Relaxed crystal structures

LiCu2TaSe4 (P-42m), relaxed in HSE06:
{"group": "P-42m", "cell": {"a": 5.734, "c": 6.302}, "sites": [["Li", "1a", 0, 0, 0], ["Cu", "2f", 0.5, 0, 0.5], ["Ta", "1c", 0, 0, 0.5], ["Se", "4n", 0.2424, 0.2424, 0.2761]]}

Li2Pt (P6/mmm), relaxed in HSE06:
{"group": "P6/mmm", "cell": {"a": 4.17, "c": 2.67}, "sites": [["Pt", "1a", 0, 0, 0], ["Li", "2d", "1/3", "2/3", 0.5]]}

LiLuTeSe (R3m), relaxed in HSE06:
{"group": "R3m", "cell": {"a": 4.133, "c": 20.226}, "sites": [["Li", "3a", 0, 0, 0.985], ["Lu", "3a", 0, 0, 0.4957], ["Se", "3a", 0, 0, 0.238], ["Te", "3a", 0, 0, 0.7384]]}

LiLuTe2 (P-3m1), relaxed in HSE06:
{"group": "P-3m1", "cell": {"a": 4.252, "c": 7.072}, "sites": [["Lu", "1a", 0, 0, 0], ["Li", "1b", 0, 0, 0.5], ["Te", "2d", "1/3", "2/3", 0.252]]}

Li2TiS3 (C2/m), relaxed in HSE06:
{"group": "C2/m", "cell": {"a": 6.151, "b": 10.655, "c": 6.3, "beta": 109.19}, "sites": [["Ti", "4g", 0, 0.1679, 0], ["Li", "2b", 0, 0.5, 0], ["Li", "2c", 0, 0, 0.5], ["Li", "4h", 0, 0.6631, 0.5], ["S", "4i", 0.2241, 0, 0.234], ["S", "8j", 0.2548, 0.323, 0.232]]}
